Relaxed crystal structures

PtVO4 (I41md), relaxed in HSE06:
{"group": "I4_1md", "cell": {"a": 6.34, "c": 6.083}, "sites": [["Pt", "4a", 0, 0, 0], ["V", "4a", 0, 0, 0.4978], ["O", "8b", 0, 0.3025, 0.5039], ["O", "8b", 0, 0.3102, 0.9905]]}

PtVO4 (Cmmm), relaxed in HSE06:
{"group": "Cmmm", "cell": {"a": 6.343, "b": 6.343, "c": 3.039}, "sites": [["Pt", "2d", 0, 0, 0.5], ["V", "2b", 0.5, 0, 0], ["O", "4h", 0.3122, 0, 0.5], ["O", "4i", 0, 0.2001, 0]]}

PtTiO4 (Cmmm), relaxed in HSE06:
{"group": "Cmmm", "cell": {"a": 6.405, "b": 6.459, "c": 3.051}, "sites": [["Pt", "2d", 0, 0, 0.5], ["Ti", "2b", 0.5, 0, 0], ["O", "4h", 0.3097, 0, 0.5], ["O", "4i", 0, 0.1962, 0]]}
